Relaxed surfaces of RbCa5Nb6O19 (Pmc21)

Miller indices refer to the conventional cell with roughly a = 27.0 Å, b = 5.5 Å, c = 5.6 Å. A slab's termination, or an adsorbate's site, needn't be the most stable one. Unless it was free, the lattice is the bulk crystal's, which may come from another functional.

A (211) slab (30 Ca, 36 Nb, 114 O and 6 Rb atoms), relaxed in r2SCAN with the first 65 atoms held:
186
Lattice="7.8144 0 0 -0.0859 28.0726 0 0 0 27.2162" pbc="T T F"
O 2.926 27.838 11.703
O 4.451 19.676 11.761
O 1.285 20.374 11.947
O 5.139 13.601 11.973
O 0.747 26.061 11.994
Ca 3.121 6.586 12.117
Ca 6.962 6.567 12.182
Nb 0.964 28.067 12.173
Nb 4.877 28.069 12.168
O 1.28 2.011 12.287
O 0.943 13.52 12.254
O 1.134 7.823 12.481
Ca 7.057 21.738 12.527
O 6.91 0.194 12.639
O 4.984 8.164 12.58
Nb 1.072 15.238 12.613
Nb 5.008 15.246 12.585
O 3.037 15.526 12.65
Ca 3.095 21.723 12.58
O 6.945 15.851 12.803
O 1.383 23.42 12.849
O 4.514 1.821 12.941
O 2.991 4.173 12.918
O 1.344 17.658 12.962
O 4.511 24.062 13.053
O 6.855 19.253 13.221
Nb 1.056 3.836 13.281
Nb 4.958 3.835 13.286
Ca 2.785 25.686 13.287
Ca 6.63 25.668 13.348
O 6.89 3.273 13.429
O 4.672 17.495 13.525
O 5.294 5.659 13.553
Rb 3.061 11.567 13.572
Rb 6.972 11.568 13.568
Nb 1.008 19.342 13.713
Nb 4.92 19.343 13.707
O 5.145 21.417 13.843
O 4.511 27.184 13.958
O 0.808 5.496 14.115
O 2.94 19.74 14.133
O 1.383 27.835 14.128
O 3.08 7.271 14.384
O 6.987 7.628 14.429
Nb 1.144 7.899 14.524
O 0.564 21.228 14.498
Nb 5.022 7.891 14.552
O 4.984 14.974 14.553
O 6.876 23.628 14.55
O 1.134 15.315 14.652
Ca 3.181 1.341 14.808
Ca 7.143 1.356 14.756
Nb 1.013 23.184 14.82
Nb 4.914 23.182 14.825
O 1.275 9.616 14.886
O 1.371 2.819 14.995
Ca 3.121 16.555 15.006
Ca 6.962 16.536 15.07
O 2.96 22.764 15.112
O 4.537 3.508 15.211
O 4.893 9.535 15.167
O 1.396 25.144 15.157
O 0.587 18.589 15.514
O 6.876 26.75 15.455
O 5.235 19.286 15.699
O 0.837 3.337 7.938
O 6.803 0.902 8.198
O 4.442 27.371 8.316
O 4.831 3.143 8.351
O 1.199 14.605 8.413
O 5.153 21.512 8.366
Nb 4.811 1.137 8.529
Nb 0.78 1.55 8.609
Ca 7.095 7.544 8.638
O 4.929 14.668 8.592
O 1.294 6.322 8.704
Ca 2.994 7.821 8.657
O 2.712 1.217 8.83
O 5.085 8.773 8.85
O 6.979 16.63 8.83
Nb 1.11 16.285 8.926
O 3.037 16.822 8.941
Ca 3.317 22.766 8.908
O 1.043 9.033 8.985
Nb 5.009 16.389 8.97
Ca 6.889 22.786 8.999
O 6.721 5.248 9.22
O 5.283 24.443 9.153
O 5.19 18.603 9.274
O 0.566 25.25 9.332
Ca 6.497 26.645 9.29
Nb 0.944 4.61 9.393
O 2.953 20.511 9.459
Nb 4.874 4.659 9.557
Ca 2.536 26.878 9.551
O 2.801 4.293 9.765
O 0.931 18.524 9.779
Nb 5.002 20.331 9.837
Rb 6.981 12.927 9.873
O 4.346 6.427 10.02
Rb 3.057 12.995 9.992
Nb 1.154 20.349 9.996
O 1.238 22.535 10.068
O 0.614 0.215 10.197
O 6.863 20.735 10.343
O 5.171 1.016 10.417
O 6.976 8.334 10.747
Nb 5.032 9.03 10.748
O 2.946 24.749 10.733
O 3.019 8.702 10.764
O 1.048 16.038 10.808
O 4.485 22.348 10.848
Nb 1.063 9.108 10.872
O 5.031 16.382 10.902
Ca 3.13 2.357 11.025
Nb 0.975 24.313 10.96
Nb 4.9 24.288 11.022
O 5.157 10.76 11.052
Ca 6.992 2.308 11.243
O 5.203 3.842 11.227
Ca 7.028 17.695 11.219
Ca 3.027 17.665 11.276
O 6.859 23.828 11.342
O 0.559 4.584 11.378
O 0.947 10.79 11.383
O 5.305 26.254 11.363
O 4.735 24.951 15.788
O 1.147 12.379 15.899
O 5.236 0.914 15.975
Ca 3.075 5.38 15.964
Ca 7.104 5.402 15.977
Nb 0.99 26.925 16.003
Nb 4.924 27.01 15.985
O 5.003 12.435 16.081
O 5.067 6.75 16.224
O 1.124 7.073 16.317
Ca 7.026 20.403 16.312
Ca 3.213 20.502 16.322
Nb 1.123 14.091 16.372
Nb 5.018 14.185 16.418
O 7.016 14.65 16.412
O 0.66 0.748 16.492
O 3.033 14.707 16.481
O 5.131 16.579 16.548
O 5.282 22.164 16.502
O 2.96 27.185 16.458
O 6.958 2.988 16.702
O 3.065 2.256 17.024
O 2.95 18.079 16.962
Nb 1.13 2.717 17.133
Nb 5.043 2.821 17.13
O 0.759 23.548 17.053
Rb 3.074 10.341 17.244
Rb 6.97 10.331 17.157
Ca 2.982 24.442 17.235
O 1.287 4.574 17.295
Ca 6.638 24.845 17.472
Nb 1.108 18.178 17.577
Nb 4.949 18.101 17.683
O 6.911 18.187 17.746
O 4.837 4.528 17.769
O 1.177 20.11 17.8
O 0.565 26.45 17.784
O 5.374 26.847 17.817
O 2.939 22.204 18.087
Nb 5.052 6.766 18.154
Nb 1.13 6.885 18.203
O 1.075 14.217 18.238
O 4.664 20.06 18.229
Nb 0.995 22.037 18.187
Ca 7.079 0.351 18.306
O 7.018 6.309 18.255
O 3.069 6.5 18.29
O 5.052 14.355 18.307
Ca 3.181 0.525 18.38
Nb 4.989 22.032 18.392
O 5.113 8.489 18.495
O 5.161 1.661 18.611
Ca 6.954 15.648 18.562
O 6.928 21.813 18.613
O 4.892 23.892 18.626
O 1.055 8.57 18.674
Ca 3.053 15.47 18.699
O 1.076 1.827 18.773
O 1.204 16.906 18.9
O 4.666 17.132 19.183

A (111) slab (30 Ca, 36 Nb, 114 O and 6 Rb atoms), relaxed in r2SCAN with the first 78 atoms held:
186
Lattice="7.8144 0 0 3.8642 27.2448 0 0 0 29.0944" pbc="T T F"
Ca 6.962 17.758 12.114
O 6.89 4.396 12.314
O 8.401 19.852 12.27
O 5.235 20.569 12.358
O 8.622 6.692 12.688
O 3.08 8.487 12.71
O 6.987 8.847 12.705
Ca 3.192 22 12.744
Nb 5.022 9.124 12.791
Nb 8.958 9.128 12.762
Ca 7.045 21.992 12.799
O 5.333 23.711 12.831
O 9.089 10.879 12.884
O 8.461 24.374 12.945
Ca 6.736 26.015 12.954
Ca 10.58 26.006 13.016
O 4.893 10.837 13.173
O 9.089 13.864 13.316
O 4.597 0.347 13.411
O 1.469 1.015 13.49
O 4.893 13.822 13.606
Nb 5.022 15.574 13.725
Nb 8.958 15.578 13.697
O 6.987 15.864 13.722
O 5.294 18.019 13.738
O 3.08 16.207 13.829
O 2.991 19.635 13.774
Ca 3.181 2.672 13.947
Ca 7.143 2.68 13.892
O 1.371 4.162 13.928
O 4.537 4.874 14.047
O 9.095 21.864 14.092
Nb 4.958 19.79 14.249
Nb 8.87 19.791 14.243
O 8.622 17.935 14.317
Ca 7.071 6.936 14.425
Ca 3.097 6.926 14.492
O 10.826 24.151 14.488
O 5.084 8.211 14.615
O 6.89 20.243 14.611
O 8.934 8.563 14.666
O 4.514 21.766 14.767
Nb 4.963 23.748 14.816
Nb 8.864 23.747 14.822
O 5.346 25.736 14.88
O 6.962 0.123 14.954
O 5.23 2.428 15.224
Rb 3.108 12.071 15.177
Rb 7.011 12.07 15.18
O 6.91 23.373 15.164
Nb 1.099 0.416 15.383
Nb 5 0.415 15.389
O 8.647 25.648 15.487
O 6.941 4.656 15.551
O 8.934 15.579 15.683
O 5.084 15.931 15.734
O 3.046 0.677 15.823
O 0.649 2.33 15.898
Ca 7.071 17.207 15.914
Nb 1.094 4.372 15.962
Nb 5.006 4.373 15.957
O 1.43 6.216 15.975
Ca 3.097 17.198 15.98
O 4.537 19.292 16.136
O 3.026 3.835 16.181
O 9.185 20.009 16.224
O 4.758 6.132 16.555
O 7.03 7.927 16.577
O 3.123 8.287 16.571
Nb 5.094 8.568 16.628
Ca 7.143 21.44 16.611
Nb 8.972 8.564 16.657
Ca 3.181 21.432 16.665
O 9.284 23.15 16.698
O 5.225 10.319 16.75
O 4.597 23.814 16.812
Ca 10.686 25.455 16.82
Ca 6.716 25.446 16.883
O 8.921 16.856 8.137
O 5.131 16.974 8.2
Ca 7.061 18.111 8.409
Ca 3.169 18.102 8.452
O 4.251 20.28 8.512
O 8.954 21.015 8.607
Ca 10.768 22.306 8.888
Ca 7.24 22.536 9.044
O 9.139 23.946 8.999
O 5.235 14.225 9.63
O 5.262 1.863 9.743
O 8.826 14.276 9.808
Nb 5.093 15.963 9.845
Nb 8.966 16.031 9.861
O 6.838 20.147 9.891
O 5.072 22.538 9.908
O 3.122 16.287 9.951
Ca 6.891 3.455 10.119
O 7.013 16.658 10.087
O 9.345 18.544 10.098
Ca 3.361 3.201 10.191
O 5.089 4.791 10.187
O 8.221 5.476 10.27
Nb 4.922 20.295 10.272
Nb 8.895 20.317 10.399
O 4.687 18.492 10.534
O 6.864 24.535 10.562
Ca 3.142 7.57 10.726
Ca 7.032 7.548 10.79
O 10.762 20.87 10.776
Nb 8.855 24.349 10.811
O 9 8.68 10.863
O 4.992 8.883 10.87
O 8.399 22.295 11.007
Nb 4.974 24.261 11.022
O 2.992 0.855 11.074
O 1.202 2.968 11.076
O 9.086 26.283 11.065
Rb 3.127 12.789 11.343
O 10.815 24.006 11.254
Nb 4.983 0.962 11.367
Rb 7.03 12.757 11.408
Nb 1.104 0.971 11.602
O 4.786 26.206 11.57
O 2.962 5.237 11.657
O 5.012 16.135 11.844
O 6.946 1.167 11.887
O 8.977 16.456 11.889
Nb 1.047 5 11.976
Ca 3.117 17.73 12.045
O 4.544 2.884 12.138
Nb 4.999 4.951 12.111
O 5.387 6.747 12.31
O 8.849 10.296 17.021
O 5.423 0.471 17.349
O 4.658 26.991 17.272
Nb 8.961 15.218 17.571
O 3.092 15.5 17.617
Nb 5.074 15.364 17.659
O 7.043 15.679 17.702
O 9.095 17.451 17.672
O 6.944 19.172 17.674
Ca 3.256 2.059 17.825
O 5.36 3.644 17.791
Ca 7.125 2.045 17.856
O 0.7 4.34 17.915
O 8.911 13.473 17.935
Nb 4.994 19.19 18.017
Nb 8.974 19.308 18.008
O 5.126 13.634 18.075
O 5.197 21.253 18.057
O 4.918 17.331 18.345
Ca 3.232 6.332 18.437
Ca 6.976 6.389 18.439
O 3.066 19.546 18.379
O 6.944 23.501 18.409
O 1.195 7.675 18.486
O 5.079 8 18.529
O 8.595 21.189 18.601
O 9.286 25.201 18.624
Nb 4.946 23.135 18.654
Nb 8.904 23.108 18.813
O 6.965 26.869 18.893
Rb 3.101 11.398 18.975
Rb 7.016 11.428 19.034
O 10.893 22.875 19.061
O 1.322 1.861 19.188
O 4.772 25.1 19.246
Nb 4.943 27.138 19.256
O 3.09 3.944 19.448
Nb 8.902 27.12 19.402
O 7.033 0.026 19.705
O 4.766 1.791 19.712
Nb 5.127 3.789 19.701
Nb 1.13 3.928 19.737
O 5.178 5.66 19.854
O 7.03 3.451 20.009
O 1.065 5.663 20.348
Nb 1.187 7.958 20.405
Nb 5.077 8.1 20.432
O 9.041 9.712 20.511
Ca 6.913 24.918 20.541
O 3.159 7.561 20.563
O 7.015 7.68 20.556
O 8.678 23.47 20.612
Ca 10.592 24.89 20.611
O 5.031 9.838 20.652
O 8.684 26.283 21.03

A (111) slab (30 Ca, 36 Nb, 114 O and 6 Rb atoms), relaxed in r2SCAN with the first 65 atoms held:
186
Lattice="7.8144 0 0 3.8642 27.2448 0 0 0 27.3563" pbc="T T F"
O 4.893 10.837 11.673
O 9.089 13.864 11.817
O 4.597 0.347 11.911
O 1.469 1.015 11.991
O 4.893 13.822 12.106
Nb 5.022 15.574 12.225
Nb 8.958 15.578 12.197
O 6.987 15.864 12.222
O 5.294 18.019 12.238
O 3.08 16.207 12.329
O 2.991 19.635 12.274
Ca 3.181 2.672 12.447
Ca 7.143 2.68 12.393
O 1.371 4.162 12.428
O 4.537 4.874 12.547
O 9.095 21.864 12.592
Nb 4.958 19.79 12.749
Nb 8.87 19.791 12.743
O 8.622 17.935 12.817
Ca 7.071 6.936 12.926
Ca 3.097 6.926 12.992
O 10.826 24.151 12.988
O 5.084 8.211 13.115
O 6.89 20.243 13.111
O 8.934 8.563 13.166
O 4.514 21.766 13.267
Nb 4.963 23.748 13.316
Nb 8.864 23.747 13.322
O 5.346 25.736 13.38
O 6.962 0.123 13.454
O 5.23 2.428 13.724
Rb 3.108 12.071 13.677
Rb 7.011 12.07 13.68
O 6.91 23.373 13.664
Nb 1.099 0.416 13.883
Nb 5 0.415 13.889
O 8.647 25.648 13.987
O 6.941 4.656 14.051
O 8.934 15.579 14.183
O 5.084 15.931 14.234
O 3.046 0.677 14.323
O 0.649 2.33 14.398
Ca 7.071 17.207 14.414
Nb 1.094 4.372 14.462
Nb 5.006 4.373 14.457
O 1.43 6.216 14.475
Ca 3.097 17.198 14.48
O 4.537 19.292 14.636
O 3.026 3.835 14.681
O 9.185 20.009 14.724
O 4.758 6.132 15.055
O 7.03 7.927 15.077
O 3.123 8.287 15.071
Nb 5.094 8.568 15.129
Ca 7.143 21.44 15.111
Nb 8.972 8.564 15.157
Ca 3.181 21.432 15.165
O 9.284 23.15 15.198
O 5.225 10.319 15.251
O 4.597 23.814 15.312
Ca 10.686 25.455 15.321
Ca 6.716 25.446 15.383
O 8.843 10.277 15.54
O 5.225 13.304 15.683
O 4.597 27.031 15.778
O 0.581 1.396 8.064
O 5.019 14.377 8.154
O 5.215 1.843 8.265
O 8.97 14.528 8.273
O 3.113 16.623 8.281
O 8.857 18.505 8.279
Nb 5.027 16.109 8.43
O 6.958 16.534 8.365
Ca 7.023 3.322 8.544
Nb 8.962 16.28 8.451
O 6.913 20.596 8.596
Ca 3.343 3.193 8.69
O 5.139 4.731 8.693
O 8.26 5.409 8.796
O 4.748 22.391 8.835
O 5.058 18.501 8.997
Nb 8.835 20.225 8.961
Nb 5.047 20.391 8.993
O 6.875 24.366 9.167
Ca 3.208 7.518 9.282
Ca 7.121 7.472 9.345
O 2.975 20.298 9.254
O 1.253 8.66 9.38
O 5.033 8.873 9.368
O 8.87 22.28 9.47
Nb 4.951 24.2 9.511
O 3.008 0.824 9.643
Nb 8.797 24.28 9.568
O 9.021 26.27 9.578
Nb 1.044 0.998 9.745
Nb 4.992 0.967 9.871
O 1.348 3.022 9.942
Rb 3.159 12.763 9.89
Rb 7.067 12.94 9.881
O 10.778 24.196 9.857
O 4.824 26.204 9.968
O 3.011 5.29 10.158
O 4.981 16.135 10.325
O 8.986 16.523 10.365
O 6.925 1.139 10.465
Nb 1.12 4.961 10.507
Ca 6.916 17.741 10.518
Ca 3.219 17.897 10.471
O 4.545 2.875 10.647
Nb 5.08 4.903 10.59
O 6.906 4.321 10.833
O 5.46 6.723 10.802
O 8.386 19.798 10.767
O 5.244 20.595 10.883
Ca 10.908 22.006 11.002
Nb 9.024 9.17 11.236
Ca 7.135 22.003 11.164
O 8.611 6.657 11.253
O 3.128 8.475 11.295
O 7.052 8.912 11.256
Nb 5.083 9.124 11.262
O 9.18 10.934 11.302
O 5.307 23.694 11.314
O 8.404 24.307 11.439
Ca 10.697 26.11 11.399
Ca 6.753 26.186 11.371
O 5.425 0.375 15.854
O 8.762 13.201 16.051
Nb 5.087 15.022 16.083
Nb 8.92 14.961 16.107
O 3.088 15.215 16.074
O 7.014 15.676 16.094
O 6.953 18.955 16.141
O 9.338 17.484 16.152
Ca 7.155 2.025 16.35
Ca 3.241 2.116 16.322
O 5.344 3.604 16.295
O 0.696 4.331 16.418
O 5.213 21.291 16.428
O 4.627 17.409 16.544
Nb 5.059 19.227 16.606
Nb 8.951 19.234 16.713
O 6.985 23.6 16.815
Ca 3.232 6.341 16.914
Ca 6.972 6.398 16.923
O 1.195 7.66 16.984
O 5.073 8.002 17.029
O 3.037 19.717 17.052
O 8.452 21.206 17.053
Nb 5.034 23.216 17.191
Nb 8.932 23.184 17.218
O 9.287 25.157 17.27
Rb 3.084 11.266 17.385
Rb 6.979 11.356 17.467
O 6.974 26.855 17.464
O 10.888 22.848 17.583
O 1.355 1.878 17.75
O 4.846 25.098 17.801
Nb 4.995 27.17 17.794
Nb 8.915 27.221 17.849
O 3.083 3.979 17.951
O 5.107 15.317 17.984
O 8.907 15.49 17.972
Ca 3.091 16.509 17.969
Ca 7.028 16.792 18.042
O 7.011 0.041 18.167
Nb 5.131 3.802 18.219
Nb 1.128 3.941 18.249
O 4.699 1.811 18.304
O 5.184 5.67 18.353
O 7.022 3.432 18.507
O 8.42 18.861 18.488
O 5.371 19.465 18.515
Ca 3.704 20.987 18.817
O 1.032 5.666 18.879
Nb 1.179 7.948 18.906
Nb 5.067 8.089 18.935
Ca 7.172 20.936 18.888
O 7.006 7.688 19.048
O 9.04 9.704 19.004
O 5.453 22.491 18.981
Ca 6.913 24.739 19.034
O 3.15 7.545 19.057
O 8.516 23.078 19.103
Ca 10.707 24.974 19.057
O 5.007 9.828 19.155

A (211) slab (30 Ca, 36 Nb, 114 O and 6 Rb atoms), relaxed in r2SCAN with the first 66 atoms held:
186
Lattice="7.8144 0 0 -0.0859 28.0726 0 0 0 26.9136" pbc="T T F"
O 0.943 10.622 11.414
O 0.587 4.596 11.458
O 2.926 27.838 11.703
O 4.451 19.676 11.761
O 1.285 20.374 11.947
O 5.139 13.601 11.973
O 0.747 26.061 11.994
Ca 3.121 6.586 12.117
Ca 6.962 6.567 12.182
Nb 0.964 28.067 12.173
Nb 4.877 28.069 12.168
O 1.28 2.011 12.287
O 0.943 13.52 12.254
O 1.134 7.823 12.481
Ca 7.057 21.738 12.527
O 6.91 0.194 12.639
O 4.984 8.164 12.58
Nb 1.072 15.238 12.613
Nb 5.008 15.246 12.585
O 3.037 15.526 12.65
Ca 3.095 21.723 12.58
O 6.945 15.851 12.803
O 1.383 23.42 12.849
O 4.514 1.821 12.941
O 2.991 4.173 12.918
O 1.344 17.658 12.962
O 4.511 24.062 13.053
O 6.855 19.253 13.221
Nb 1.056 3.836 13.281
Nb 4.958 3.835 13.286
Ca 2.785 25.686 13.287
Ca 6.63 25.668 13.348
O 6.89 3.273 13.429
O 4.672 17.495 13.525
O 5.294 5.659 13.553
Rb 3.061 11.567 13.572
Rb 6.972 11.568 13.568
Nb 1.008 19.342 13.713
Nb 4.92 19.343 13.707
O 5.145 21.417 13.843
O 4.511 27.184 13.958
O 0.808 5.496 14.115
O 2.94 19.74 14.133
O 1.383 27.835 14.128
O 3.08 7.271 14.384
O 6.987 7.628 14.429
Nb 1.144 7.899 14.524
O 0.564 21.228 14.498
Nb 5.022 7.891 14.552
O 4.984 14.974 14.553
O 6.876 23.628 14.55
O 1.134 15.315 14.652
Ca 3.181 1.341 14.808
Ca 7.143 1.356 14.756
Nb 1.013 23.184 14.82
Nb 4.914 23.182 14.825
O 1.275 9.616 14.886
O 1.371 2.819 14.995
Ca 3.121 16.555 15.006
Ca 6.962 16.536 15.07
O 2.96 22.764 15.112
O 4.537 3.508 15.211
O 4.893 9.535 15.167
O 1.396 25.144 15.157
O 0.587 18.589 15.514
O 6.876 26.75 15.455
O 0.85 3.339 7.962
O 6.812 0.903 8.204
O 0.666 21.114 8.206
O 4.83 3.135 8.323
O 4.451 27.371 8.302
O 1.187 14.608 8.409
O 5.065 21.469 8.381
Nb 4.815 1.135 8.526
Nb 0.787 1.55 8.618
Ca 7.079 7.485 8.604
Ca 3.004 7.793 8.602
O 4.912 14.656 8.622
O 2.717 1.209 8.83
O 1.3 6.304 8.758
O 5.088 8.752 8.814
O 6.96 16.617 8.823
O 1.036 8.983 8.922
Nb 1.092 16.285 8.931
O 3.024 16.823 8.938
Ca 3.166 22.61 8.887
Ca 6.911 22.679 8.872
Nb 4.994 16.381 8.985
O 5.336 24.454 9.151
O 6.743 5.185 9.262
O 5.183 18.591 9.269
O 0.581 25.253 9.341
Ca 6.499 26.641 9.289
Nb 0.936 4.593 9.435
Nb 4.859 4.629 9.56
Ca 2.554 26.871 9.555
O 2.954 20.43 9.66
O 2.812 4.274 9.789
O 0.912 18.5 9.811
Nb 1.031 20.368 9.836
Rb 6.969 12.914 9.865
Nb 4.959 20.301 9.855
O 4.373 6.411 9.975
Rb 3.048 13 9.993
O 0.618 0.21 10.204
O 1.24 22.567 10.215
O 5.173 1.011 10.418
O 6.825 20.738 10.405
O 6.963 8.262 10.703
O 3.028 8.624 10.718
Nb 5.031 8.992 10.715
O 2.943 24.774 10.736
Nb 1.064 8.995 10.819
O 1.036 16.019 10.803
O 4.459 22.377 10.833
O 5.019 16.395 10.909
Ca 3.13 2.338 11.033
O 5.149 10.723 11.013
Nb 0.955 24.322 10.964
Nb 4.893 24.273 10.976
O 5.207 3.826 11.238
Ca 7.027 17.718 11.244
Ca 2.976 17.756 11.235
Ca 6.988 2.292 11.254
O 6.847 23.853 11.368
O 5.304 26.261 11.351
O 5.105 19.248 15.697
O 1.168 12.379 15.797
O 4.741 24.947 15.797
O 5.235 0.908 15.98
Ca 3.072 5.38 15.96
Ca 7.106 5.403 15.972
Nb 0.982 26.919 16.009
Nb 4.926 27.001 15.992
O 5.012 12.423 16.15
O 5.066 6.746 16.222
Ca 7.05 20.453 16.193
O 1.124 7.076 16.319
Nb 1.142 14.081 16.307
Ca 3.089 20.472 16.32
Nb 5.044 14.181 16.429
O 7.023 14.592 16.38
O 3.057 14.669 16.444
O 0.664 0.745 16.491
O 5.258 22.136 16.494
O 2.958 27.175 16.462
O 5.128 16.57 16.637
O 6.958 2.984 16.7
O 2.912 18.069 16.95
O 3.065 2.256 17.023
O 0.747 23.59 17.048
Nb 1.13 2.717 17.131
Nb 5.044 2.818 17.134
Rb 6.976 10.314 17.149
Rb 3.072 10.331 17.24
Ca 2.945 24.44 17.209
O 1.286 4.574 17.295
Nb 5.099 18.26 17.466
Ca 6.61 24.817 17.524
Nb 1.149 18.1 17.631
O 4.837 4.525 17.772
O 1.015 20.108 17.77
O 0.55 26.453 17.789
O 5.376 26.842 17.823
O 2.881 22.17 18.027
O 6.877 18.02 18.08
Nb 0.938 22.022 18.135
Nb 5.051 6.763 18.152
Nb 1.13 6.881 18.204
O 1.122 14.153 18.196
Ca 7.077 0.353 18.302
O 7.017 6.306 18.253
O 3.069 6.498 18.288
O 5.076 14.447 18.327
O 4.647 20.058 18.285
Ca 3.177 0.521 18.375
Nb 4.938 22.041 18.381
O 5.113 8.486 18.492
Ca 7.136 15.587 18.514
O 5.157 1.661 18.615
Ca 3.009 15.408 18.608
O 6.877 21.971 18.628
O 4.78 23.894 18.627
O 1.055 8.565 18.681
O 1.075 1.827 18.772
O 1.334 16.883 19.006

A (011) slab (30 Ca, 36 Nb, 114 O and 6 Rb atoms), relaxed in r2SCAN with the first 82 atoms held:
186
Lattice="7.8144 0 0 0 26.9632 0 0 0 27.6567" pbc="T T F"
Ca 6.716 0 11.729
O 4.597 1.625 11.893
O 1.469 2.298 11.875
O 1.371 5.475 11.857
O 4.537 6.197 11.873
O 4.537 20.766 11.873
O 1.371 21.488 11.857
O 1.469 24.665 11.875
O 4.597 25.338 11.893
Ca 7.143 4.004 12.034
Ca 3.097 8.292 12.019
Ca 7.071 8.292 11.952
O 5.084 9.581 11.956
O 1.12 9.936 11.957
Rb 3.108 13.482 11.959
Rb 7.011 13.482 11.962
O 1.12 17.027 11.957
O 5.084 17.382 11.956
Ca 3.097 18.671 12.019
Ca 7.071 18.671 11.952
Ca 7.143 22.96 12.034
Ca 3.181 4.004 12.089
Ca 3.181 22.96 12.089
O 5.23 3.945 13.388
O 6.941 6.197 13.393
O 6.941 20.766 13.393
O 5.23 23.018 13.388
O 6.962 1.625 13.452
O 6.962 25.338 13.452
O 1.482 0 13.613
O 1.43 7.801 13.588
O 1.43 19.162 13.588
Nb 1.099 1.977 13.834
Nb 5 1.977 13.84
Nb 1.094 5.975 13.84
Nb 5.006 5.975 13.835
O 5.225 11.973 13.767
O 5.225 14.99 13.767
Nb 1.094 20.988 13.84
Nb 5.006 20.988 13.835
Nb 1.099 24.986 13.834
Nb 5 24.986 13.84
O 7.03 9.581 13.938
O 3.123 9.936 13.882
Nb 1.158 10.223 13.927
Nb 5.094 10.223 13.898
Nb 1.158 16.74 13.927
Nb 5.094 16.74 13.898
O 3.123 17.027 13.882
O 7.03 17.382 13.938
O 0.649 3.945 14.069
O 3.026 5.475 14.133
O 1.029 11.973 14.06
O 1.029 14.99 14.06
O 3.026 21.488 14.133
O 0.649 23.018 14.069
O 4.783 0 14.226
O 3.046 2.298 14.232
O 4.758 7.801 14.174
O 4.758 19.162 14.174
O 3.046 24.665 14.232
Ca 2.852 0 15.636
Ca 6.822 0 15.573
O 0.732 1.625 15.8
O 5.419 2.298 15.782
O 5.321 5.475 15.764
O 0.673 6.197 15.78
O 0.673 20.766 15.78
O 5.321 21.488 15.764
O 5.419 24.665 15.782
O 0.732 25.338 15.8
Ca 3.278 4.004 15.941
Ca 3.207 8.292 15.859
Ca 7.048 8.292 15.926
O 1.22 9.581 15.863
O 5.07 9.936 15.864
Rb 7.058 13.482 15.866
O 5.07 17.027 15.864
O 1.22 17.382 15.863
Ca 3.207 18.671 15.859
Ca 7.048 18.671 15.926
Ca 3.278 22.96 15.941
O 5.264 2.596 8.062
O 5.154 5.527 8.092
O 0.451 6.212 8.079
O 5.031 9.628 8.128
O 5.031 17.336 8.128
O 0.451 20.751 8.079
O 5.154 21.436 8.092
O 5.264 24.367 8.062
Ca 7.007 4.138 8.233
Ca 3.175 8.307 8.249
O 1.251 9.487 8.178
O 1.251 17.476 8.178
Ca 3.175 18.656 8.249
Ca 7.007 22.825 8.233
Ca 3.365 3.976 8.288
Ca 7.134 8.264 8.328
Ca 7.134 18.699 8.328
Ca 3.365 22.988 8.288
Rb 3.212 13.482 8.422
Rb 7.039 13.482 8.636
O 3.009 1.754 9.493
O 1.345 3.992 9.502
O 3.024 6.265 9.455
O 3.024 20.698 9.455
O 1.345 22.971 9.502
O 3.009 25.209 9.493
O 5.243 0 9.793
Nb 5.014 1.952 9.782
Nb 1.13 5.974 9.844
O 1.346 11.991 9.799
O 1.346 14.972 9.799
Nb 1.13 20.989 9.844
Nb 5.014 25.011 9.782
O 5.48 7.788 9.913
O 5.48 19.175 9.913
Nb 1.135 1.936 9.951
Nb 5.068 5.962 9.951
O 7.051 10.003 9.987
Nb 1.208 10.216 9.972
Nb 5.088 10.171 9.962
O 4.954 11.958 9.975
O 4.954 15.005 9.975
Nb 1.208 16.747 9.972
Nb 5.088 16.792 9.962
O 7.051 16.961 9.987
Nb 5.068 21.001 9.951
Nb 1.135 25.027 9.951
O 3.136 9.572 10.096
O 3.136 17.391 10.096
O 0.909 0 10.232
O 6.958 2.228 10.269
O 4.554 3.944 10.284
O 6.91 5.415 10.264
O 0.824 7.791 10.333
O 0.824 19.172 10.333
O 6.91 21.548 10.264
O 4.554 23.019 10.284
O 6.958 24.735 10.269
Ca 2.959 0 11.628
Ca 7.128 3.92 16.037
Ca 7.128 23.043 16.037
Rb 3.105 13.482 16.736
O 3.08 6.04 17.343
O 3.08 20.923 17.343
O 5.439 0 17.4
O 3.085 1.657 17.445
O 1.348 3.938 17.387
O 1.348 23.025 17.387
O 3.085 25.306 17.445
O 5.219 7.76 17.485
O 5.219 19.203 17.485
Nb 5.126 5.909 17.625
Nb 1.13 6.025 17.643
Nb 1.13 20.938 17.643
Nb 5.126 21.055 17.625
Nb 1.076 2.014 17.742
Nb 1.076 24.949 17.742
Nb 1.204 9.997 17.771
Nb 5.095 10.119 17.758
Nb 5.095 16.844 17.758
Nb 1.204 16.966 17.771
Nb 5.026 2.022 17.892
O 4.718 3.935 17.934
O 3.169 9.6 17.903
O 7.037 9.744 17.859
O 1.241 11.732 17.895
O 1.241 15.232 17.895
O 7.037 17.219 17.859
O 3.169 17.363 17.903
O 4.718 23.028 17.934
Nb 5.026 24.941 17.892
O 0.892 0 18.025
O 7.019 5.559 17.967
O 5.047 11.841 17.98
O 5.047 15.123 17.98
O 7.019 21.404 17.967
O 1.042 7.79 18.134
O 1.042 19.173 18.134
O 7.024 2.223 18.167
O 7.024 24.74 18.167
Ca 3.042 0 19.355
Ca 6.722 0 19.426
O 4.82 1.413 19.624
O 4.82 25.55 19.624
